Relaxed structures from a DFT study of In on Si's site at the C core of the basal 30° Shockley partial in SiC (P63mc)

They can include metastable forms and reference structures, such as a clean host or a free molecule. Learned potentials proposed many of the starting structures, and made any amorphous part.

The defect in the dipole's cell (C448InSi447, charge +1), relaxed in r2SCAN:
896
Lattice="19.1785 -20.1684 -0.681 18.2296 20.1684 0.7312 0 0 12.3107" pbc="T T T"
C 20.714 -0.312 0.02
Si 17.137 0.309 0.037
Si 20.819 -2.201 0.14
C 15.383 -0.334 0.097
C 17.269 -17.958 0.187
Si 20.833 -17.331 0.192
C 20.885 -15.442 0.246
C 20.899 -5.353 0.246
Si 19.106 -4.731 0.234
C 19.056 -2.835 0.165
C 24.441 -2.796 0.193
Si 15.488 -2.223 0.2
Si 26.22 -2.155 0.215
In 11.909 0.331 0.163
C 15.552 -15.436 0.283
Si 19.113 -14.809 0.257
C 19.14 -12.915 0.29
C 24.498 -12.921 0.313
Si 15.587 -12.29 0.325
Si 20.925 -12.289 0.291
C 15.593 -10.408 0.326
C 20.932 -10.398 0.303
Si 17.37 -9.774 0.303
Si 22.713 -9.762 0.324
C 17.364 -7.883 0.287
C 22.707 -7.86 0.319
Si 15.584 -7.265 0.301
Si 20.919 -7.245 0.286
C 15.564 -5.381 0.276
Si 13.784 -4.761 0.315
Si 24.474 -4.698 0.282
C 13.74 -2.869 0.284
Si 10.245 -2.369 0.321
C 13.806 -12.907 0.364
Si 26.285 -12.298 0.359
C 10.257 -10.395 0.429
C 26.286 -10.395 0.385
Si 12.037 -9.779 0.377
Si 28.07 -9.764 0.45
C 12.034 -7.899 0.359
Si 10.254 -7.293 0.419
Si 26.284 -7.214 0.392
C 10.25 -5.421 0.422
C 26.281 -5.299 0.36
C 28.067 -7.851 0.475
Si 8.475 -4.802 0.497
Si 29.895 -4.703 0.538
C 8.472 -2.926 0.535
C 31.672 -5.347 0.592
C 29.936 -2.799 0.595
Si 4.997 -2.223 0.648
Si 8.62 0.282 0.585
C 3.219 -2.845 0.663
Si 31.753 -2.195 0.682
C 5.07 -0.326 0.748
C 31.87 -0.297 0.827
Si 3.32 0.314 0.775
Si 35.421 0.322 0.832
Si 30.147 0.359 0.891
C 3.422 2.204 0.87
Si 7.04 2.801 0.934
C 8.841 2.132 0.976
C 30.206 2.245 1.02
Si 33.743 2.847 0.956
C 7.083 4.696 0.992
Si 5.298 5.344 0.963
Si 28.492 2.968 1.145
Si 10.693 5.319 1.118
Si 32.021 5.376 1.067
C 10.687 7.23 1.122
C 28.486 4.816 1.165
Si 26.707 5.422 1.245
C 26.708 7.294 1.235
Si 12.473 7.863 1.206
Si 28.487 7.904 1.174
C 12.465 9.763 1.215
Si 24.925 10.398 1.229
C 24.928 12.277 1.224
Si 12.473 12.924 1.245
C 24.994 2.258 1.325
C 12.503 4.734 1.272
C 23.18 4.754 1.327
Si 16.073 5.35 1.327
Si 21.399 5.375 1.346
C 16.051 7.249 1.283
C 21.383 7.265 1.311
Si 17.826 7.877 1.305
Si 23.151 7.897 1.287
C 17.818 9.767 1.292
C 23.149 9.775 1.267
Si 14.249 10.394 1.26
Si 19.596 10.4 1.293
C 14.253 12.296 1.28
C 19.603 12.293 1.299
Si 17.828 12.916 1.307
Si 23.158 12.907 1.27
C 17.853 14.806 1.337
C 23.174 14.79 1.3
Si 16.082 15.439 1.335
Si 21.41 15.43 1.335
C 14.321 2.185 1.424
C 19.704 2.215 1.433
Si 12.507 2.85 1.355
Si 17.911 2.836 1.43
Si 23.213 2.87 1.379
C 17.863 4.726 1.36
C 16.131 17.335 1.395
Si 17.923 17.964 1.413
C 23.354 -0.297 1.54
Si 19.806 0.32 1.541
Si 25.07 0.37 1.46
C 18 19.859 1.491
C 18.061 -0.324 1.581
Si 14.473 0.282 1.647
C 19.929 -17.959 1.716
Si 18.167 -17.328 1.735
C 16.396 -2.852 1.74
C 21.735 -2.822 1.701
Si 18.15 -2.213 1.692
Si 23.503 -2.185 1.697
C 18.214 -15.44 1.791
Si 16.448 -14.805 1.822
Si 21.791 -14.814 1.795
C 21.817 -12.915 1.828
Si 18.253 -12.291 1.834
C 18.261 -10.404 1.84
Si 20.039 -9.769 1.839
C 14.696 -7.887 1.85
C 20.032 -7.873 1.826
Si 18.249 -7.256 1.819
C 18.228 -5.368 1.784
C 23.583 -5.333 1.822
Si 16.442 -4.745 1.798
Si 21.782 -4.719 1.779
C 27.202 -2.729 1.825
C 16.471 -12.915 1.854
Si 12.925 -12.277 1.914
Si 23.604 -12.292 1.85
C 12.928 -10.403 1.908
C 23.609 -10.394 1.869
Si 14.704 -9.776 1.868
Si 25.392 -9.758 1.914
C 25.388 -7.845 1.921
Si 12.915 -7.272 1.886
Si 23.597 -7.231 1.862
C 12.898 -5.387 1.874
Si 11.115 -4.77 1.947
Si 27.189 -4.666 1.906
C 11.067 -2.841 1.95
Si 12.854 -2.282 1.858
C 12.768 -0.454 1.93
Si 9.364 -9.777 1.976
C 9.362 -7.903 1.964
Si 7.589 -7.282 2.025
Si 28.966 -7.225 2.032
C 7.597 -5.407 2.049
C 28.975 -5.315 2.048
Si 5.839 -4.752 2.105
Si 7.667 -2.261 2.116
Si 29.038 -2.175 2.13
Si 32.582 -4.722 2.155
C 5.877 -2.856 2.161
C 32.63 -2.823 2.22
Si 2.347 -2.208 2.213
C 7.83 -0.365 2.188
Si 34.432 -2.202 2.26
C 2.417 -0.313 2.291
Si 0.666 0.319 2.312
Si 6.021 0.292 2.277
C 29.228 -0.286 2.409
C 34.516 -0.306 2.358
Si 32.762 0.332 2.391
C 6.122 2.178 2.441
Si 4.341 2.823 2.427
Si 27.61 0.549 2.494
C 32.845 2.219 2.49
C 4.391 4.715 2.485
Si 9.785 2.73 2.617
Si 31.1 2.867 2.562
C 9.791 4.651 2.619
C 31.125 4.75 2.612
Si 7.999 5.315 2.556
C 8.006 7.228 2.582
C 27.607 2.359 2.702
Si 29.371 5.418 2.695
C 29.375 7.291 2.704
Si 9.791 7.857 2.652
C 9.786 9.763 2.679
Si 11.569 10.397 2.744
Si 25.834 2.928 2.836
C 25.825 4.792 2.803
Si 13.399 5.352 2.807
Si 24.048 5.401 2.85
C 13.378 7.249 2.765
C 24.042 7.282 2.824
Si 15.156 7.873 2.812
Si 20.491 7.885 2.848
Si 25.815 7.904 2.78
C 15.145 9.766 2.806
C 20.485 9.771 2.83
C 25.815 9.775 2.76
Si 16.926 10.397 2.829
Si 22.261 10.402 2.811
C 11.569 12.306 2.77
C 16.932 12.294 2.841
C 22.267 12.29 2.812
Si 15.153 12.917 2.828
Si 20.495 12.915 2.839
C 11.608 2.131 2.893
C 22.355 2.23 2.937
C 15.19 4.716 2.869
C 20.526 4.736 2.897
Si 18.742 5.361 2.892
C 18.72 7.256 2.851
C 15.178 14.81 2.859
C 20.516 14.802 2.869
Si 18.749 15.436 2.885
C 18.794 17.33 2.942
C 26.048 -0.254 3.022
C 17.036 2.204 2.979
Si 15.231 2.823 2.951
Si 20.571 2.849 2.958
C 20.704 -0.313 3.099
Si 17.165 0.308 3.104
Si 22.444 0.337 3.057
C 19.054 -2.836 3.244
Si 20.816 -2.201 3.219
C 15.435 -0.344 3.164
C 17.268 -17.957 3.264
Si 20.835 -17.332 3.268
C 20.886 -15.442 3.324
Si 19.114 -14.809 3.335
C 20.898 -5.355 3.325
Si 19.106 -4.732 3.312
C 24.448 -2.789 3.27
Si 15.501 -2.235 3.275
Si 26.232 -2.139 3.297
C 15.552 -15.436 3.359
C 13.806 -12.907 3.441
C 19.14 -12.915 3.367
C 24.498 -12.921 3.39
Si 15.587 -12.29 3.4
Si 20.925 -12.29 3.368
C 15.593 -10.408 3.4
C 20.932 -10.399 3.38
Si 17.371 -9.776 3.38
Si 22.713 -9.763 3.402
C 12.034 -7.899 3.436
C 17.366 -7.886 3.363
C 22.706 -7.862 3.397
Si 15.587 -7.271 3.379
Si 20.919 -7.246 3.364
C 15.572 -5.391 3.353
C 26.282 -5.3 3.437
Si 13.792 -4.783 3.402
Si 24.477 -4.695 3.36
C 13.762 -2.91 3.369
Si 11.822 0.241 3.365
C 10.256 -10.394 3.506
C 26.287 -10.4 3.461
Si 12.037 -9.779 3.453
Si 28.07 -9.765 3.527
Si 10.254 -7.292 3.488
Si 26.284 -7.214 3.47
C 10.249 -5.422 3.495
C 28.067 -7.851 3.553
Si 8.478 -4.793 3.586
Si 29.893 -4.7 3.62
C 8.477 -2.917 3.645
Si 10.235 -2.318 3.601
C 31.671 -5.345 3.67
C 3.22 -2.844 3.734
C 29.929 -2.794 3.682
Si 5 -2.221 3.718
Si 31.746 -2.189 3.764
C 5.081 -0.326 3.789
Si 3.327 0.313 3.831
Si 8.603 0.266 3.841
C 31.844 -0.292 3.914
Si 35.421 0.322 3.909
C 3.426 2.203 3.945
Si 30.098 0.365 3.998
Si 7.036 2.806 4.019
Si 33.742 2.847 4.034
Si 5.299 5.345 4.04
C 8.812 2.141 4.08
C 30.2 2.245 4.101
C 7.081 4.698 4.072
Si 32.021 5.376 4.145
Si 7.11 7.863 4.117
C 10.226 -0.508 4.178
Si 28.476 2.935 4.236
C 28.482 4.8 4.243
Si 10.7 5.301 4.193
C 10.691 7.218 4.197
C 12.504 4.693 4.329
Si 26.708 5.419 4.324
C 26.708 7.293 4.312
Si 12.473 7.861 4.284
Si 28.486 7.905 4.252
C 12.464 9.761 4.293
C 23.149 9.776 4.344
Si 14.249 10.393 4.338
Si 24.925 10.399 4.307
C 24.928 12.279 4.302
Si 12.472 12.925 4.323
Si 23.158 12.908 4.346
C 24.994 2.262 4.399
Si 12.538 2.798 4.424
C 17.864 4.725 4.439
C 23.18 4.754 4.404
Si 16.075 5.349 4.407
Si 21.4 5.375 4.423
C 16.052 7.247 4.362
C 21.383 7.265 4.389
Si 17.827 7.877 4.383
Si 23.151 7.898 4.364
C 17.818 9.767 4.37
Si 19.596 10.4 4.371
C 14.252 12.296 4.358
C 19.603 12.293 4.377
Si 17.828 12.916 4.385
C 17.852 14.806 4.415
C 23.174 14.792 4.373
Si 16.082 15.439 4.413
Si 21.41 15.431 4.41
Si 25.096 0.373 4.526
C 14.358 2.187 4.498
C 19.705 2.215 4.513
Si 17.912 2.835 4.51
Si 23.216 2.87 4.455
C 16.131 17.335 4.472
Si 17.923 17.964 4.49
C 23.361 -0.29 4.599
Si 19.804 0.319 4.625
C 18 19.859 4.569
C 18.057 -0.323 4.668
Si 14.547 0.291 4.683
C 19.932 -17.96 4.793
Si 18.168 -17.329 4.812
C 16.395 -2.852 4.822
C 21.737 -2.821 4.776
Si 18.151 -2.213 4.773
Si 23.503 -2.178 4.771
C 12.863 -0.376 4.811
C 18.215 -15.441 4.868
Si 16.447 -14.806 4.899
Si 21.789 -14.81 4.873
C 16.47 -12.915 4.931
C 21.816 -12.913 4.905
Si 18.252 -12.291 4.912
Si 23.605 -12.293 4.928
C 18.26 -10.405 4.918
C 23.609 -10.395 4.947
Si 14.709 -9.782 4.946
Si 20.039 -9.77 4.917
C 14.707 -7.902 4.928
C 20.032 -7.874 4.905
Si 18.248 -7.257 4.897
Si 23.598 -7.232 4.939
C 18.228 -5.369 4.863
C 23.584 -5.335 4.897
Si 16.442 -4.746 4.877
Si 21.784 -4.719 4.856
C 27.196 -2.732 4.903
Si 12.885 -2.272 4.901
Si 12.925 -12.277 4.991
C 12.928 -10.402 4.985
Si 25.393 -9.759 4.991
C 9.364 -7.896 5.042
C 25.388 -7.846 4.998
Si 12.93 -7.298 4.967
C 12.928 -5.435 4.955
Si 11.158 -4.844 5.021
Si 27.188 -4.663 4.985
C 11.172 -3.014 5.024
Si 9.365 -9.774 5.054
Si 7.588 -7.28 5.102
Si 28.965 -7.224 5.109
C 7.59 -5.407 5.126
C 28.974 -5.317 5.126
Si 5.829 -4.756 5.183
Si 32.583 -4.722 5.232
C 5.844 -2.869 5.241
Si 7.604 -2.251 5.198
Si 29.02 -2.151 5.217
C 32.633 -2.824 5.294
Si 2.354 -2.208 5.29
Si 34.433 -2.201 5.336
C 7.616 -0.357 5.289
C 2.436 -0.313 5.365
C 34.52 -0.306 5.43
Si 0.674 0.318 5.388
Si 5.929 0.305 5.364
C 29.154 -0.26 5.499
Si 32.77 0.333 5.461
C 6.1 2.19 5.52
Si 4.332 2.833 5.506
C 32.845 2.221 5.566
Si 31.099 2.867 5.637
C 4.387 4.722 5.562
Si 8.002 5.313 5.633
Si 9.801 2.743 5.684
C 9.796 4.656 5.698
C 31.125 4.751 5.688
C 8.007 7.226 5.66
Si 9.793 7.852 5.728
C 27.588 2.372 5.779
Si 29.372 5.421 5.764
C 13.374 7.233 5.838
C 29.376 7.293 5.778
C 9.786 9.76 5.755
C 25.815 9.777 5.837
Si 11.568 10.398 5.821
C 11.569 12.306 5.847
C 10.245 -0.519 5.91
Si 25.833 2.933 5.908
C 15.189 4.713 5.949
C 25.82 4.797 5.882
Si 13.392 5.328 5.88
Si 24.047 5.403 5.927
C 18.721 7.256 5.929
C 24.041 7.284 5.901
Si 15.153 7.867 5.888
Si 20.492 7.885 5.926
Si 25.815 7.905 5.857
C 15.143 9.762 5.883
C 20.486 9.771 5.908
Si 16.925 10.395 5.906
Si 22.261 10.403 5.888
C 16.931 12.293 5.919
C 22.268 12.292 5.889
Si 15.153 12.917 5.906
Si 20.496 12.916 5.916
C 15.178 14.81 5.936
C 20.518 14.803 5.946
C 11.636 2.153 5.955
C 22.36 2.23 6.016
Si 15.235 2.822 6.034
Si 20.576 2.848 6.036
C 20.528 4.736 5.975
Si 18.744 5.361 5.97
Si 18.751 15.437 5.963
C 18.797 17.332 6.019
C 25.949 -0.285 6.063
Si 22.458 0.336 6.127
Si 27.587 0.555 6.139
C 17.037 2.204 6.062
C 20.717 -0.313 6.176
Si 11.872 0.26 6.224
Si 17.156 0.308 6.196
C 17.268 -17.958 6.341
Si 20.834 -17.332 6.346
C 19.061 -2.837 6.321
C 24.433 -2.8 6.347
Si 20.821 -2.202 6.296
C 15.411 -0.337 6.255
C 15.551 -15.436 6.437
C 20.885 -15.442 6.401
Si 19.113 -14.809 6.412
C 19.14 -12.915 6.445
Si 20.925 -12.29 6.446
C 17.365 -7.884 6.442
Si 20.92 -7.246 6.442
C 15.567 -5.385 6.432
C 20.901 -5.355 6.402
Si 19.109 -4.732 6.389
Si 24.472 -4.698 6.437
C 13.752 -2.877 6.443
Si 15.5 -2.227 6.358
Si 26.207 -2.142 6.361
C 13.805 -12.907 6.519
C 24.5 -12.924 6.468
Si 15.586 -12.29 6.48
C 15.593 -10.409 6.481
C 20.932 -10.399 6.458
C 26.287 -10.399 6.538
Si 12.036 -9.781 6.533
Si 17.371 -9.775 6.458
Si 22.713 -9.763 6.479
C 12.032 -7.904 6.515
C 22.707 -7.861 6.474
Si 15.585 -7.268 6.457
Si 26.284 -7.212 6.547
C 26.281 -5.298 6.516
Si 13.787 -4.768 6.474
Si 10.253 -2.323 6.495
C 10.256 -10.396 6.584
Si 28.07 -9.765 6.603
C 28.066 -7.851 6.63
Si 10.253 -7.291 6.574
C 10.25 -5.42 6.578
C 31.673 -5.346 6.747
Si 8.48 -4.788 6.652
Si 29.896 -4.699 6.694
C 8.488 -2.909 6.69
Si 8.666 0.25 6.742
C 3.219 -2.844 6.818
C 29.938 -2.798 6.751
Si 4.997 -2.221 6.802
Si 31.754 -2.192 6.837
C 5.071 -0.327 6.898
Si 3.323 0.314 6.927
C 31.877 -0.296 6.982
Si 35.42 0.322 6.985
C 3.423 2.203 7.024
Si 30.145 0.348 7.054
C 8.845 2.117 7.139
Si 7.049 2.791 7.089
Si 33.741 2.846 7.111
C 7.088 4.688 7.148
Si 5.302 5.34 7.117
C 30.201 2.243 7.175
Si 32.019 5.375 7.222
Si 7.111 7.863 7.194
Si 28.482 2.974 7.297
C 28.489 4.825 7.319
Si 10.698 5.302 7.274
C 10.69 7.218 7.277
Si 28.486 7.903 7.329
C 12.497 4.687 7.412
Si 26.708 5.423 7.399
C 16.053 7.248 7.439
C 26.707 7.296 7.389
Si 12.472 7.861 7.358
Si 23.151 7.898 7.442
C 12.463 9.761 7.368
C 17.818 9.767 7.448
C 23.149 9.776 7.422
Si 14.249 10.393 7.415
Si 19.596 10.4 7.448
Si 24.925 10.398 7.384
C 14.253 12.295 7.435
C 24.928 12.278 7.379
Si 12.473 12.925 7.4
Si 23.158 12.908 7.425
C 24.999 2.253 7.479
Si 12.523 2.786 7.508
Si 23.221 2.867 7.535
C 17.866 4.726 7.516
C 23.182 4.753 7.482
Si 16.076 5.35 7.484
Si 21.401 5.374 7.502
C 21.383 7.264 7.467
Si 17.827 7.877 7.46
C 19.603 12.293 7.454
Si 17.828 12.916 7.462
C 17.852 14.806 7.492
C 23.174 14.791 7.455
Si 16.082 15.439 7.49
Si 21.41 15.431 7.49
C 16.13 17.336 7.549
Si 25.073 0.356 7.608
C 14.34 2.186 7.579
C 19.709 2.215 7.59
Si 17.916 2.837 7.588
Si 17.922 17.964 7.567
C 17.999 19.859 7.644
C 18.077 -0.324 7.736
C 23.349 -0.297 7.696
Si 19.816 0.32 7.699
Si 18.158 -2.213 7.847
C 12.662 -0.358 7.842
Si 14.458 0.292 7.759
C 19.929 -17.959 7.871
Si 18.167 -17.329 7.889
C 18.214 -15.441 7.945
Si 21.79 -14.814 7.949
C 18.231 -5.369 7.94
Si 21.783 -4.72 7.935
C 16.406 -2.855 7.892
C 21.734 -2.823 7.858
Si 23.501 -2.184 7.852
Si 16.447 -14.806 7.976
C 16.471 -12.916 8.009
C 21.817 -12.915 7.982
Si 18.252 -12.291 7.989
Si 23.604 -12.291 8.004
C 18.261 -10.405 7.996
C 23.609 -10.394 8.023
Si 14.704 -9.777 8.023
Si 20.04 -9.769 7.994
C 14.696 -7.889 8.005
C 20.033 -7.874 7.982
Si 12.914 -7.278 8.04
Si 18.25 -7.257 7.974
Si 23.597 -7.231 8.018
C 12.896 -5.396 8.024
C 23.583 -5.334 7.978
Si 16.447 -4.747 7.952
C 27.207 -2.719 7.975
Si 12.839 -2.244 7.969
Si 12.925 -12.278 8.07
C 12.928 -10.404 8.063
Si 9.364 -9.778 8.131
Si 25.392 -9.757 8.067
C 9.361 -7.904 8.118
C 25.388 -7.845 8.075
Si 11.119 -4.77 8.099
Si 27.191 -4.657 8.06
C 11.074 -2.844 8.103
Si 7.589 -7.279 8.178
Si 28.966 -7.223 8.186
C 7.597 -5.404 8.2
C 28.976 -5.315 8.202
Si 5.838 -4.751 8.259
Si 32.583 -4.722 8.31
C 5.874 -2.857 8.316
Si 7.663 -2.26 8.269
Si 29.051 -2.163 8.291
C 7.818 -0.365 8.34
C 32.632 -2.823 8.375
Si 2.347 -2.209 8.367
Si 34.433 -2.201 8.415
C 2.417 -0.313 8.444
Si 6.019 0.29 8.426
C 34.521 -0.306 8.513
Si 0.665 0.319 8.466
Si 32.768 0.33 8.546
Si 27.639 0.551 8.511
C 29.276 -0.292 8.597
C 6.12 2.178 8.595
C 32.846 2.219 8.645
Si 4.34 2.823 8.58
C 4.391 4.715 8.639
Si 31.099 2.865 8.713
Si 7.998 5.316 8.711
C 8.006 7.229 8.738
Si 9.78 2.733 8.769
C 9.789 4.654 8.777
C 31.125 4.749 8.767
Si 29.372 5.419 8.848
Si 9.791 7.858 8.804
C 9.785 9.764 8.831
C 27.621 2.368 8.863
Si 13.396 5.348 8.946
C 13.377 7.246 8.909
C 29.376 7.292 8.86
Si 25.816 7.903 8.935
C 25.814 9.774 8.915
Si 11.569 10.398 8.898
C 11.569 12.306 8.925
C 11.602 2.133 9.049
Si 25.852 2.923 8.984
C 15.189 4.715 9.022
C 25.827 4.791 8.957
Si 18.742 5.361 9.049
Si 24.051 5.399 9.004
C 18.72 7.255 9.007
C 24.042 7.281 8.979
Si 15.155 7.872 8.964
Si 20.491 7.885 9.003
C 15.145 9.765 8.961
C 20.485 9.771 8.986
Si 16.926 10.397 8.984
Si 22.261 10.402 8.966
C 16.932 12.294 8.996
C 22.267 12.29 8.966
Si 15.154 12.917 8.983
Si 20.495 12.915 8.994
C 15.178 14.81 9.014
C 20.516 14.802 9.023
Si 18.749 15.436 9.04
C 17.036 2.205 9.135
C 22.36 2.23 9.094
Si 15.231 2.822 9.11
Si 20.574 2.848 9.115
C 20.527 4.736 9.053
C 18.793 17.331 9.096
C 26.065 -0.246 9.168
Si 17.163 0.309 9.244
Si 22.453 0.337 9.215
C 15.432 -0.34 9.277
C 20.71 -0.312 9.262
C 17.269 -17.958 9.419
Si 20.834 -17.332 9.422
C 19.056 -2.835 9.402
C 24.452 -2.787 9.423
Si 15.499 -2.231 9.414
Si 20.818 -2.201 9.377
Si 26.236 -2.124 9.442
Si 11.809 0.24 9.436
C 15.552 -15.436 9.515
C 20.886 -15.442 9.479
Si 19.113 -14.809 9.49
C 19.14 -12.915 9.523
C 24.496 -12.918 9.545
Si 20.925 -12.289 9.523
C 20.932 -10.398 9.536
Si 17.371 -9.776 9.535
C 17.366 -7.885 9.518
Si 15.587 -7.27 9.534
Si 20.919 -7.246 9.52
C 15.572 -5.389 9.505
C 20.899 -5.354 9.481
Si 13.793 -4.777 9.536
Si 19.106 -4.731 9.468
Si 24.479 -4.692 9.513
C 13.761 -2.903 9.479
C 13.806 -12.907 9.597
Si 15.587 -12.29 9.556
Si 26.284 -12.298 9.589
C 15.594 -10.408 9.556
C 26.286 -10.395 9.614
Si 12.037 -9.78 9.609
Si 22.713 -9.763 9.557
C 12.034 -7.901 9.592
C 22.707 -7.861 9.552
Si 10.253 -7.294 9.642
Si 26.285 -7.212 9.623
C 10.248 -5.425 9.647
C 26.284 -5.297 9.591
C 10.256 -10.395 9.662
Si 28.069 -9.763 9.681
C 28.067 -7.85 9.707
Si 8.476 -4.798 9.739
Si 10.233 -2.338 9.739
C 31.673 -5.348 9.826
Si 29.896 -4.703 9.775
C 8.472 -2.923 9.798
C 29.937 -2.803 9.839
C 3.218 -2.844 9.889
Si 4.997 -2.223 9.871
Si 31.752 -2.19 9.921
C 5.078 -0.327 9.942
Si 3.323 0.314 9.986
Si 8.579 0.278 9.974
C 31.866 -0.294 10.077
Si 35.423 0.321 10.065
Si 30.123 0.356 10.134
C 3.424 2.203 10.099
C 8.804 2.153 10.235
Si 7.029 2.813 10.171
Si 33.743 2.847 10.188
C 7.074 4.705 10.226
Si 5.294 5.349 10.194
C 10.188 -0.529 10.311
C 30.211 2.24 10.259
Si 10.694 5.321 10.346
Si 32.021 5.375 10.299
Si 28.489 2.935 10.375
C 28.486 4.8 10.403
C 10.688 7.231 10.351
Si 12.473 7.863 10.434
Si 28.486 7.905 10.408
C 12.465 9.763 10.446
C 12.504 4.729 10.467
Si 26.711 5.417 10.476
C 16.05 7.247 10.517
C 21.383 7.265 10.545
C 26.709 7.292 10.467
Si 17.826 7.877 10.538
Si 23.152 7.897 10.519
C 17.818 9.767 10.525
C 23.149 9.775 10.5
Si 14.249 10.394 10.493
Si 19.596 10.399 10.526
Si 24.925 10.398 10.461
C 14.254 12.295 10.513
C 19.603 12.293 10.532
C 24.928 12.278 10.455
Si 12.473 12.924 10.478
Si 17.828 12.916 10.54
Si 23.158 12.908 10.5
C 23.173 14.791 10.527
C 25.003 2.265 10.554
Si 12.52 2.844 10.567
Si 23.22 2.87 10.61
C 17.862 4.725 10.595
C 23.182 4.754 10.559
Si 16.071 5.348 10.562
Si 21.401 5.375 10.579
C 17.853 14.806 10.57
Si 16.082 15.438 10.568
Si 21.409 15.431 10.565
C 16.132 17.335 10.627
Si 17.923 17.964 10.646
Si 25.119 0.382 10.666
C 14.339 2.188 10.651
C 19.703 2.214 10.668
Si 17.909 2.834 10.665
C 18.001 19.859 10.725
C 12.901 -0.448 10.757
C 18.045 -0.322 10.82
C 23.382 -0.289 10.765
Si 14.539 0.28 10.795
Si 19.798 0.32 10.78
C 19.932 -17.96 10.949
C 21.74 -2.819 10.933
Si 18.144 -2.211 10.926
Si 23.51 -2.179 10.925
Si 18.168 -17.329 10.968
C 18.215 -15.441 11.024
Si 21.787 -14.809 11.028
C 18.225 -5.367 11.018
Si 16.438 -4.742 11.031
Si 21.785 -4.718 11.012
C 16.386 -2.847 10.973
Si 12.889 -2.278 11.016
Si 16.448 -14.806 11.054
C 16.47 -12.915 11.087
C 21.815 -12.912 11.061
Si 12.925 -12.277 11.147
Si 18.252 -12.291 11.067
Si 23.604 -12.291 11.083
C 12.929 -10.402 11.141
C 18.26 -10.404 11.074
C 23.609 -10.393 11.102
Si 14.709 -9.782 11.101
Si 20.039 -9.769 11.072
Si 25.392 -9.757 11.146
C 14.708 -7.901 11.082
C 20.031 -7.873 11.06
Si 12.933 -7.294 11.119
Si 18.247 -7.255 11.052
Si 23.598 -7.23 11.094
C 12.933 -5.43 11.102
C 23.585 -5.333 11.053
Si 27.189 -4.664 11.138
C 27.199 -2.73 11.058
Si 9.365 -9.774 11.21
C 9.364 -7.896 11.197
C 25.388 -7.844 11.153
Si 11.16 -4.851 11.17
C 11.176 -3.024 11.163
Si 7.587 -7.284 11.256
Si 28.965 -7.225 11.264
C 7.588 -5.412 11.279
C 28.974 -5.319 11.281
Si 5.827 -4.76 11.337
Si 7.597 -2.261 11.349
Si 32.584 -4.724 11.387
C 5.839 -2.873 11.395
Si 2.354 -2.209 11.446
Si 29.025 -2.165 11.364
C 7.595 -0.361 11.431
C 32.635 -2.826 11.452
Si 34.435 -2.202 11.493
C 2.436 -0.313 11.522
Si 0.674 0.318 11.545
Si 5.909 0.311 11.522
C 29.17 -0.268 11.641
C 34.525 -0.307 11.591
Si 32.777 0.332 11.617
C 6.095 2.194 11.675
C 32.85 2.22 11.723
Si 4.327 2.837 11.661
C 4.384 4.725 11.718
Si 9.777 2.812 11.833
Si 31.106 2.868 11.789
C 31.127 4.75 11.845
Si 7.986 5.34 11.786
C 7.997 7.244 11.815
C 10.045 -0.621 11.924
C 27.596 2.36 11.939
C 9.766 4.708 11.85
Si 29.374 5.42 11.92
C 29.376 7.292 11.936
Si 9.788 7.861 11.883
C 9.785 9.766 11.91
C 25.824 4.794 12.038
Si 13.391 5.343 12.032
C 13.374 7.244 11.992
Si 15.153 7.871 12.043
Si 25.816 7.904 12.012
C 15.144 9.764 12.039
C 25.815 9.776 11.993
Si 11.569 10.398 11.977
Si 22.261 10.403 12.043
C 11.569 12.306 12.002
C 22.268 12.291 12.044
C 11.583 2.398 12.092
Si 25.83 2.933 12.066
C 15.184 4.712 12.104
C 20.527 4.736 12.13
Si 18.742 5.361 12.125
Si 24.048 5.402 12.082
C 18.72 7.256 12.084
C 24.042 7.283 12.057
Si 20.491 7.885 12.081
C 20.486 9.771 12.063
Si 16.926 10.396 12.061
C 16.932 12.293 12.074
Si 15.154 12.916 12.061
Si 20.496 12.915 12.071
C 15.179 14.809 12.091
C 20.518 14.803 12.101
Si 18.751 15.437 12.118
Si 27.615 0.551 12.153
C 17.028 2.204 12.216
C 22.36 2.23 12.17
Si 15.221 2.816 12.187
Si 20.573 2.848 12.19
C 18.797 17.332 12.175
C 25.992 -0.277 12.255
Si 22.459 0.338 12.283
